Relaxed structures from a DFT study of Se on Si's site next to interstitial Cl in Si (Fd-3m)

They can include metastable forms, forms that only their symmetry keeps from distorting, and reference structures, such as a clean host or a free molecule. Many lattices were held, and may come from another functional. Learned potentials proposed many of the starting structures, and made any amorphous part.

A supercell with the defect (1 Cl, 1 Se and 63 Si atoms, charge +1), relaxed in r2SCAN:
65
Lattice="10.8884 0 0 0 0 10.8885 0 -10.8885 0" pbc="T T T"
Si 3.395 -2.023 0.643
Si 6.086 -10.183 0.705
Si 3.388 -7.482 0.667
Si 8.835 -7.454 0.693
Si 6.139 -4.753 0.666
Si 0.654 -4.731 0.654
Si 0.661 -10.107 0.761
Si 8.628 -1.968 0.898
Si 4.733 -8.821 2.045
Si 2.032 -6.111 2.01
Si 7.479 -6.097 2.046
Si 4.759 -3.4 2.01
Si 10.181 -3.35 2.029
Si 2.017 -0.682 2.014
Si 10.179 -8.793 2.09
Si 7.333 -0.62 2.194
Si 3.401 -10.23 3.379
Si 8.822 -10.183 3.442
Si 0.696 -7.494 3.394
Si 6.127 -7.483 3.4
Si 3.418 -4.779 3.361
Si 8.861 -4.756 3.386
Si 6.079 -2.072 3.449
Si 0.683 -2.044 3.387
Si 10.194 -6.181 4.697
Si 2.073 -3.412 4.701
Si 4.799 -0.664 4.729
Si 10.217 -0.678 4.742
Si 2.055 -8.873 4.75
Si 7.481 -8.822 4.794
Si 4.777 -6.124 4.752
Si 7.517 -3.403 4.767
Si 0.726 -4.89 5.978
Si 3.504 -2.053 6.021
Si 0.654 -10.217 6.127
Si 6.148 -10.229 6.129
Si 3.432 -7.527 6.098
Si 8.861 -7.486 6.139
Si 6.168 -4.781 6.111
Si 8.884 -2.024 6.13
Si 10.214 -3.577 7.298
Si 2.198 -0.622 7.331
Si 2.083 -6.169 7.444
Si 4.779 -8.872 7.477
Si 10.218 -8.843 7.505
Si 7.521 -6.112 7.496
Si 4.825 -3.412 7.452
Si 7.513 -0.685 7.51
Se 1.564 -2.828 7.958
Si 0.695 -7.473 8.831
Si 6.137 -7.495 8.835
Si 3.55 -4.89 8.8
Si 6.138 -2.045 8.842
Si 3.401 -10.217 8.876
Si 8.769 -10.114 8.865
Si 8.876 -4.73 8.877
Cl 10.689 -1.941 9.755
Si 2.023 -8.84 10.198
Si 7.442 -8.796 10.238
Si 4.831 -6.18 10.221
Si 10.217 -6.128 10.201
Si 2.229 -3.577 10.2
Si 7.496 -3.349 10.232
Si 4.786 -0.679 10.2
Si 9.783 -0.316 10.635

A supercell with the defect (1 Cl, 1 Se and 63 Si atoms, charge +1), relaxed in HSE06:
65
Lattice="10.8884 0 0 0 0 10.8885 0 -10.8885 0" pbc="T T T"
Si 3.396 -2.021 0.643
Si 6.088 -10.183 0.704
Si 3.389 -7.481 0.666
Si 8.836 -7.456 0.693
Si 6.14 -4.754 0.665
Si 0.651 -4.731 0.654
Si 0.664 -10.113 0.757
Si 8.626 -1.967 0.899
Si 4.735 -8.82 2.044
Si 2.032 -6.109 2.01
Si 7.48 -6.097 2.045
Si 4.759 -3.401 2.009
Si 10.181 -3.348 2.028
Si 2.019 -0.682 2.016
Si 10.18 -8.796 2.085
Si 7.332 -0.62 2.196
Si 3.402 -10.228 3.379
Si 8.823 -10.183 3.44
Si 0.696 -7.496 3.391
Si 6.127 -7.482 3.4
Si 3.417 -4.778 3.363
Si 8.861 -4.756 3.386
Si 6.078 -2.074 3.45
Si 0.684 -2.044 3.389
Si 10.197 -6.18 4.696
Si 2.073 -3.409 4.706
Si 4.8 -0.663 4.729
Si 10.217 -0.677 4.74
Si 2.056 -8.871 4.751
Si 7.482 -8.82 4.792
Si 4.777 -6.122 4.752
Si 7.518 -3.403 4.768
Si 0.725 -4.886 5.981
Si 3.504 -2.05 6.022
Si 0.655 -10.216 6.125
Si 6.148 -10.227 6.127
Si 3.43 -7.523 6.099
Si 8.861 -7.483 6.138
Si 6.166 -4.779 6.113
Si 8.885 -2.022 6.129
Si 10.219 -3.571 7.305
Si 2.197 -0.624 7.331
Si 2.082 -6.163 7.446
Si 4.779 -8.87 7.475
Si 10.218 -8.841 7.502
Si 7.521 -6.11 7.496
Si 4.82 -3.409 7.454
Si 7.511 -0.684 7.507
Se 1.563 -2.831 7.961
Si 0.695 -7.473 8.831
Si 6.14 -7.496 8.834
Si 3.546 -4.886 8.802
Si 6.137 -2.045 8.842
Si 3.404 -10.216 8.875
Si 8.773 -10.118 8.861
Si 8.876 -4.73 8.878
Cl 10.668 -1.981 9.772
Si 2.025 -8.839 10.197
Si 7.447 -8.799 10.236
Si 4.832 -6.18 10.219
Si 10.217 -6.128 10.201
Si 2.221 -3.57 10.196
Si 7.497 -3.348 10.232
Si 4.787 -0.678 10.2
Si 9.788 -0.326 10.629

A supercell with the defect (1 Cl, 1 Se and 63 Si atoms, charge +1), relaxed in PBEsol:
65
Lattice="10.8884 0 0 0 0 10.8885 0 -10.8885 0" pbc="T T T"
Si 3.396 -2.02 0.643
Si 6.089 -10.182 0.704
Si 0.673 -10.12 0.745
Si 3.387 -7.475 0.669
Si 8.836 -7.456 0.692
Si 6.14 -4.754 0.664
Si 0.649 -4.728 0.658
Si 8.619 -1.967 0.907
Si 4.735 -8.817 2.042
Si 2.03 -6.105 2.012
Si 7.478 -6.097 2.045
Si 4.755 -3.402 2.006
Si 10.178 -3.346 2.03
Si 2.02 -0.683 2.016
Si 10.18 -8.805 2.077
Si 7.323 -0.613 2.205
Si 3.406 -10.229 3.376
Si 8.822 -10.18 3.439
Si 0.699 -7.503 3.386
Si 6.127 -7.48 3.4
Si 3.415 -4.775 3.366
Si 8.862 -4.756 3.385
Si 0.683 -2.042 3.389
Si 6.076 -2.086 3.452
Si 2.061 -8.872 4.748
Si 10.194 -6.186 4.69
Si 2.07 -3.403 4.71
Si 4.8 -0.665 4.727
Si 10.217 -0.674 4.738
Si 7.483 -8.817 4.794
Si 4.776 -6.118 4.753
Si 7.522 -3.405 4.771
Si 0.722 -4.885 5.978
Si 3.497 -2.044 6.029
Si 0.651 -10.206 6.121
Si 6.149 -10.23 6.124
Si 3.431 -7.52 6.099
Si 8.859 -7.478 6.141
Si 6.165 -4.777 6.115
Si 8.885 -2.02 6.128
Si 10.209 -3.569 7.307
Si 2.191 -0.601 7.337
Si 2.083 -6.156 7.444
Si 4.781 -8.872 7.47
Si 10.221 -8.833 7.5
Si 7.52 -6.106 7.5
Si 4.817 -3.405 7.454
Si 7.51 -0.686 7.505
Se 1.578 -2.828 7.945
Si 0.698 -7.465 8.83
Si 6.146 -7.504 8.832
Si 3.55 -4.885 8.803
Si 6.137 -2.045 8.843
Si 3.407 -10.208 8.879
Si 8.785 -10.126 8.851
Si 8.873 -4.726 8.883
Cl 10.656 -2.049 9.787
Si 2.028 -8.831 10.196
Si 7.456 -8.809 10.236
Si 4.837 -6.185 10.221
Si 10.217 -6.127 10.203
Si 2.22 -3.569 10.203
Si 7.496 -3.345 10.237
Si 4.789 -0.678 10.2
Si 9.793 -0.338 10.624

A supercell with the defect (1 Cl, 1 Se and 63 Si atoms, charge +1), relaxed in RPBE:
65
Lattice="10.8884 0 0 0 0 10.8885 0 -10.8885 0" pbc="T T T"
Si 3.396 -2.021 0.646
Si 6.088 -10.183 0.704
Si 3.387 -7.479 0.669
Si 8.836 -7.456 0.692
Si 6.139 -4.754 0.666
Si 0.65 -4.732 0.659
Si 0.671 -10.112 0.753
Si 8.624 -1.971 0.901
Si 4.734 -8.819 2.044
Si 2.031 -6.108 2.012
Si 7.478 -6.098 2.046
Si 4.757 -3.401 2.009
Si 10.18 -3.349 2.031
Si 2.019 -0.682 2.016
Si 10.18 -8.799 2.083
Si 7.328 -0.617 2.199
Si 3.402 -10.228 3.378
Si 8.823 -10.182 3.44
Si 0.698 -7.498 3.39
Si 6.127 -7.481 3.4
Si 3.417 -4.778 3.364
Si 8.86 -4.756 3.385
Si 0.683 -2.043 3.389
Si 6.078 -2.081 3.452
Si 2.057 -8.871 4.749
Si 10.192 -6.184 4.693
Si 2.072 -3.408 4.706
Si 4.801 -0.66 4.727
Si 10.217 -0.676 4.74
Si 7.482 -8.82 4.793
Si 4.776 -6.121 4.753
Si 7.519 -3.404 4.77
Si 0.722 -4.888 5.978
Si 3.503 -2.047 6.023
Si 0.653 -10.209 6.122
Si 6.148 -10.228 6.127
Si 3.431 -7.522 6.099
Si 8.86 -7.482 6.14
Si 6.166 -4.78 6.113
Si 8.883 -2.021 6.128
Si 10.205 -3.574 7.302
Si 2.199 -0.603 7.33
Si 2.082 -6.16 7.445
Si 4.779 -8.871 7.474
Si 10.221 -8.836 7.501
Si 7.519 -6.11 7.498
Si 4.82 -3.408 7.453
Si 7.51 -0.686 7.506
Se 1.579 -2.832 7.945
Si 0.697 -7.468 8.83
Si 6.141 -7.499 8.832
Si 3.551 -4.888 8.803
Si 6.136 -2.045 8.843
Si 3.406 -10.21 8.878
Si 8.777 -10.119 8.853
Si 8.871 -4.731 8.88
Cl 10.673 -1.999 9.769
Si 2.026 -8.834 10.196
Si 7.449 -8.804 10.236
Si 4.835 -6.184 10.223
Si 10.216 -6.128 10.202
Si 2.226 -3.576 10.209
Si 7.494 -3.349 10.234
Si 4.787 -0.679 10.201
Si 9.784 -0.32 10.633
